Relaxed structures: amorphous La71Zr29 oxide

A learned potential made each cell by melting and quenching, and DFT then relaxed it at 0 K.

A cell of the glass, with its volume free (La28O64Zr11), relaxed in r2SCAN+rVV10:
103
Lattice="11.7309 0 0 0 11.7309 0 0 0 11.7309" pbc="T T T"
O 6.082 2.809 0.007
O 4.126 8.242 0.035
O 2.621 3.843 0.099
O 1.4 8.984 0.123
O 8.668 4.753 0.226
O 3.872 1.185 0.255
O 10.452 8.541 0.343
La 3.013 10.586 0.467
O 0.751 1.65 0.709
O 7.879 0.183 0.912
La 8.206 2.543 1.027
Zr 4.322 3.114 0.959
La 2.95 6.751 1.147
O 5 5.069 1.252
La 9.221 6.819 1.316
La 5.912 9.052 1.332
La 0.621 3.883 1.412
O 10.641 11.121 1.414
Zr 0.07 9.249 1.676
Zr 0.039 0.906 2.405
O 10.307 2.435 2.357
O 1.146 7.599 2.415
O 1.334 10.888 2.431
O 4.184 10.255 2.525
O 10.975 5.36 2.604
O 7.867 8.881 2.667
O 4.207 2.618 2.915
O 2.088 5.049 2.898
O 4.631 7.43 2.883
La 8.787 10.947 2.861
O 7.354 3.45 3.208
O 8.227 6.093 3.282
O 1.427 2.199 3.379
La 5.963 5.537 3.399
O 10.644 8.766 3.366
La 3.157 0.36 3.654
Zr 0.617 6.247 3.937
La 9.516 4.111 4.032
O 10.897 0.002 4.132
Zr 2.801 3.663 4.394
La 3.987 8.805 4.65
O 8.083 0.839 4.652
La 6.024 2.181 4.668
La 8.735 7.945 4.688
O 4.633 4.384 5.021
O 1.682 7.691 5.038
O 5.116 11.728 4.977
O 10.61 6.017 5.144
La 0.324 9.711 5.173
O 1.378 4.769 5.409
O 2.507 10.617 5.352
O 6.319 8.674 5.452
O 8.973 10.191 5.531
Zr 9.817 0.609 5.718
O 3.173 2.129 5.655
O 10.235 2.531 5.91
O 7.366 6.016 6.129
La 6.767 10.938 6.348
O 10.655 8.395 6.692
O 4.256 7.376 6.871
O 11.219 11.122 6.918
O 6.253 1.913 6.964
Zr 6.271 7.384 7.019
La 3.632 0.358 7.221
La 1.943 6.762 7.174
La 0.547 3.23 7.283
La 9.778 6.27 7.354
O 8.766 0.169 7.545
O 8.122 8.321 7.64
Zr 9.592 9.872 7.668
O 1.448 1.065 7.922
La 4.793 3.757 7.86
O 5.159 10.357 7.904
O 2.513 4.501 7.98
O 9.985 4.026 8.103
La 8.278 2.485 8.211
O 1.641 9.021 8.152
O 0.113 5.996 8.474
Zr 0.839 10.88 8.619
O 6.868 4.16 8.904
O 4.215 1.791 9.041
O 6.136 7.375 9.144
O 10.863 9.767 9.225
La 3.974 8.868 9.379
O 2.739 10.997 9.638
O 0.713 3.421 9.671
O 8.279 10.079 9.662
O 9.41 6.828 9.779
O 2.465 6.918 9.775
Zr 7.89 8.155 9.864
O 4.266 4.723 9.996
Zr 2.217 4.952 9.978
O 0.211 0.117 10.246
La 0.174 7.8 10.175
La 10.387 4.466 10.278
La 2.013 1.602 10.373
O 9.04 2.028 10.437
La 5.75 0.701 10.502
La 6.322 5.277 10.853
La 9.787 11.456 10.934
O 5.241 10.464 11.209
O 0.533 5.618 11.387
O 7.311 7.53 11.712

A cell of the glass, with its volume free (La28O64Zr11), relaxed in r2SCAN+rVV10:
103
Lattice="11.881 0 0 0 11.881 0 0 0 11.881" pbc="T T T"
O 11.318 6.528 0.019
O 1.798 0.851 0.159
Zr 9 2.609 0.212
O 3.974 2.656 0.181
O 5.216 0.108 0.723
O 7.165 2.077 0.779
La 11.474 0.126 1.072
O 9.038 4.338 1.226
O 9.551 10.591 1.152
La 3.921 4.771 1.321
Zr 3.543 0.979 1.375
O 1.503 3.815 1.478
O 2.555 7.207 1.472
O 4.803 9.147 1.507
Zr 2.75 9.3 1.547
O 0.714 9.824 1.455
La 6.827 7.806 1.571
La 10.598 8.37 1.618
La 11.312 4.858 1.674
O 9.666 1.543 1.86
La 7.349 0.211 2.154
O 5.961 5.676 2.264
O 3.001 11.182 2.504
O 8.826 7.157 2.846
O 7.145 9.733 2.933
O 3.618 2.11 3.049
O 0.218 6.694 3.131
O 0.036 0.828 3.195
La 7.896 4.863 3.227
O 3.126 5.112 3.485
Zr 2.157 6.861 3.522
O 10.958 3.701 3.685
O 2.665 8.845 3.685
La 1.484 3.017 3.827
O 10.995 9.433 3.77
Zr 10.193 1.743 3.911
O 5.75 0.269 3.965
La 5.046 9.813 4.046
O 8.848 0.194 4.237
La 1.118 10.737 4.178
O 8.452 2.836 4.355
La 8.856 9.817 4.504
O 2.05 0.91 4.939
Zr 4.1 1.119 4.958
La 11.416 7.538 5.346
O 5.401 2.653 5.364
La 4.512 4.777 5.426
O 5.122 7.853 5.405
O 1.995 6.881 5.569
O 7.764 5.472 5.661
La 7.303 1.302 5.832
O 11.062 1.963 5.843
O 2.35 3.664 5.847
O 4.067 10.944 5.844
La 9.878 4.109 6.086
O 0.666 9.441 6.275
O 7.178 10.152 6.253
O 11.544 5.544 6.373
La 7.16 7.555 6.435
O 9.545 8.473 6.357
La 3.035 8.611 6.844
O 3.703 1.368 7.049
La 1.355 1.616 7.104
O 8.372 2.63 7.291
O 4.126 5.497 7.432
La 1.617 5.269 7.561
O 9.163 11.582 7.895
La 10.857 9.985 7.958
Zr 4.299 11.582 7.962
O 6.28 0.522 8.058
O 2.529 10.577 8.193
Zr 7.32 10.679 8.219
O 6.818 6.71 8.53
O 0.064 0.222 8.587
O 10.1 4.164 8.559
O 5.437 9.803 8.571
La 7.566 4.334 8.651
O 1.286 3.207 8.8
O 2.683 7.437 8.829
La 10.018 1.698 8.854
O 8.626 9.176 9.116
O 0.209 6.195 9.315
La 4.614 6.113 9.543
O 5.649 4.012 9.838
O 4.003 0.149 9.956
Zr 7.82 7.615 10.124
O 8.201 2.669 10.208
Zr 10.654 5.205 10.182
La 1.597 11.138 10.161
O 8.757 5.885 10.262
O 11.136 9.95 10.398
O 7.306 11.068 10.51
La 5.848 1.821 10.673
La 1.515 7.291 10.903
La 1.763 3.139 11.039
O 2.862 5.335 11.05
Zr 9.224 10.488 11.037
O 9.886 0.643 11.108
O 6.035 7.68 11.063
La 5.126 10.064 11.057
O 11.069 3.527 11.314
O 2.8 9.446 11.355
O 8.603 8.503 11.823

A cell of the glass, with its volume free (La26O61Zr11), relaxed in r2SCAN+rVV10:
98
Lattice="11.4696 0 0 0 11.4696 0 0 0 11.4696" pbc="T T T"
O 3.526 7.464 0.308
O 7.734 0.323 0.404
Zr 8.271 4.908 0.649
O 5.299 10.128 0.554
O 10.238 5.426 0.706
La 6.06 7.783 0.791
O 10.035 10.065 0.802
O 6.163 4.335 0.973
O 0.24 1.852 1.081
O 0.662 7.584 1.112
O 8.903 2.999 1.363
O 2.703 11.254 1.441
La 6.758 2.09 1.486
O 3.731 4.614 1.708
La 2.6 2.423 1.889
La 0.762 9.955 1.879
O 4.676 1.556 2.312
La 2.476 6.478 2.308
O 7.743 5.897 2.386
La 8.401 10.401 2.431
La 4.449 10.52 2.789
O 1.159 4.154 2.851
Zr 5.472 4.896 2.939
La 10.096 6.643 2.909
O 4.9 6.814 2.862
O 6.679 8.999 2.86
La 10.557 2.426 2.953
O 2.708 8.832 3.204
O 10.347 9.128 3.477
O 6.678 0.482 3.583
O 6.779 3.24 3.638
O 9.603 0.382 3.993
O 0.937 11.251 4.037
O 10.181 4.497 4.079
O 4.174 3.623 4.212
O 0.613 6.651 4.194
Zr 5.207 1.916 4.346
O 3.778 0.469 4.685
Zr 0.775 4.652 4.816
O 5.957 5.51 4.986
La 6.384 7.814 4.971
Zr 10.783 10.372 5.039
O 8.626 6.829 5.106
O 0.803 2.573 5.183
La 8.067 4.458 5.313
La 2.312 8.242 5.334
Zr 1.878 0.781 5.606
La 7.904 0.521 5.661
O 2.364 5.445 5.887
O 9.147 9.954 6.145
O 0.233 8.847 6.227
O 6.426 10.259 6.214
O 5.9 1.894 6.292
O 4.345 8.194 6.382
O 2.481 10.449 6.523
O 0.065 0.283 6.626
La 4.5 4.46 6.577
La 10.196 7.167 6.648
O 8.74 2.517 6.701
O 11.125 4.943 6.7
O 3.05 1.843 7.012
La 4.591 11.164 7.177
La 10.957 2.517 7.424
O 7.006 4.736 7.542
O 6.592 7.474 7.624
La 7.896 9.451 8.083
La 1.489 5.635 8.183
O 3.754 5.96 8.285
La 0.822 9.975 8.349
Zr 4.664 7.804 8.377
La 7.011 2.629 8.591
O 9.015 7.189 8.641
O 1.375 3.404 8.762
O 4.661 3.423 8.872
O 7.699 0.298 8.995
O 5.414 9.715 8.997
Zr 3.032 2.151 9.099
Zr 7.36 6.089 9.101
O 2.115 0.348 9.191
O 0.328 7.477 9.176
O 2.869 8.585 9.16
O 10.1 10.006 9.218
O 10.333 2.37 9.662
O 4.901 0.813 9.79
O 5.622 6.726 9.996
O 7.685 4.269 10.145
Zr 6.451 10.916 10.477
La 9.782 0.343 10.648
O 1.813 5.564 10.641
O 7.64 9.293 10.588
La 9.896 8.133 10.741
La 4.172 4.891 10.805
Zr 1.742 7.648 10.784
La 3.281 10.598 10.772
O 1.117 9.644 10.936
O 2.755 2.83 11.063
La 0.211 3.679 11.069
O 7.985 6.722 11.151

A cell of the glass, with its volume free (La28O64Zr11), relaxed in r2SCAN+rVV10:
103
Lattice="11.8387 0 0 0 11.8387 0 0 0 11.8387" pbc="T T T"
La 4.328 9.153 0.048
La 9.305 2.154 0.146
O 5.181 0.1 0.234
O 2.527 4.058 0.229
O 0.123 6.938 0.219
O 5.324 4.716 0.343
O 6.941 9.382 0.633
O 7.013 2.688 0.686
La 0.768 1.247 0.95
Zr 3.688 5.706 0.867
Zr 0.349 8.923 0.878
La 4.404 2.381 1.009
La 9.572 6.585 0.96
O 8.541 11.793 1.217
La 0.464 4.831 1.273
O 9.431 4.115 1.636
O 10.282 8.809 1.627
O 0.137 10.946 1.655
Zr 6.568 11.363 1.728
O 4.837 7.229 1.764
O 2.154 8.915 1.813
La 7.075 4.543 2.158
O 2.657 1.363 2.294
O 4.994 10.039 2.322
O 7.791 6.796 2.402
Zr 6.537 8.325 2.416
O 2.361 5.63 2.47
O 0.3 2.925 2.681
O 4.595 3.762 2.88
O 10.915 5.879 3.248
O 7.491 10.012 3.231
La 9.931 10.564 3.212
La 2.071 10.941 3.276
O 6.132 0.601 3.382
La 3.18 7.485 3.718
La 2.232 2.972 3.913
La 10.19 3.728 3.923
O 7.759 3.443 4.099
O 9.854 1.006 4.216
O 5.568 8.075 4.245
O 0.143 10.611 4.466
O 3.174 9.585 4.729
La 5.54 10.407 4.762
O 1.942 0.946 4.96
La 5.342 4.011 5.017
La 7.733 1.344 5.086
La 10.759 7.132 5.213
O 9.663 9.2 5.229
O 6.897 5.661 5.466
O 1.276 7.201 5.467
O 4.091 5.964 5.606
O 0.457 3.422 5.671
La 11.503 0.471 5.859
O 3.667 2.808 6.227
O 10.069 5.038 6.161
Zr 5.837 7.275 6.156
O 6.936 8.986 6.492
O 4.423 11.42 6.577
O 7.61 11.458 6.62
Zr 2.963 0.834 6.728
O 6.423 2.833 6.837
La 2.058 5.332 6.763
La 2.138 9.044 6.894
O 9.373 2.448 6.977
Zr 8.904 9.61 7.04
La 7.932 4.685 7.236
Zr 11.14 3.484 7.306
O 4.403 8.291 7.316
O 1.529 11.391 7.284
O 10.182 11.239 7.561
O 9.453 7.77 7.793
O 6.551 6.576 7.912
O 0.222 1.936 8.234
O 0.216 9.173 8.195
Zr 4.887 2.895 8.303
O 2.063 7.013 8.308
La 5.705 10.137 8.328
O 3.378 4.349 8.527
O 0.184 4.817 8.518
La 8.374 0.83 8.592
O 3.223 1.573 8.636
O 5.809 0.697 8.948
O 6.069 4.42 8.96
La 4.254 6.599 9.138
O 8.027 10.001 9.158
La 0.118 11.291 9.186
La 11.655 7.422 9.438
La 7.726 7.501 9.671
La 1.676 3.169 9.879
O 3.782 10.49 9.877
O 8.276 2.808 10.007
O 5.576 8.339 10.067
Zr 4.198 0.535 10.265
O 9.951 0.301 10.446
O 4.887 2.639 10.454
Zr 6.712 3.891 10.792
O 9.642 7.862 10.821
O 0.064 9.642 10.913
O 2.394 1.164 11.158
O 7.807 5.549 11.259
O 3.31 7 11.269
La 9.17 10.149 11.388
O 11.674 2.979 11.553
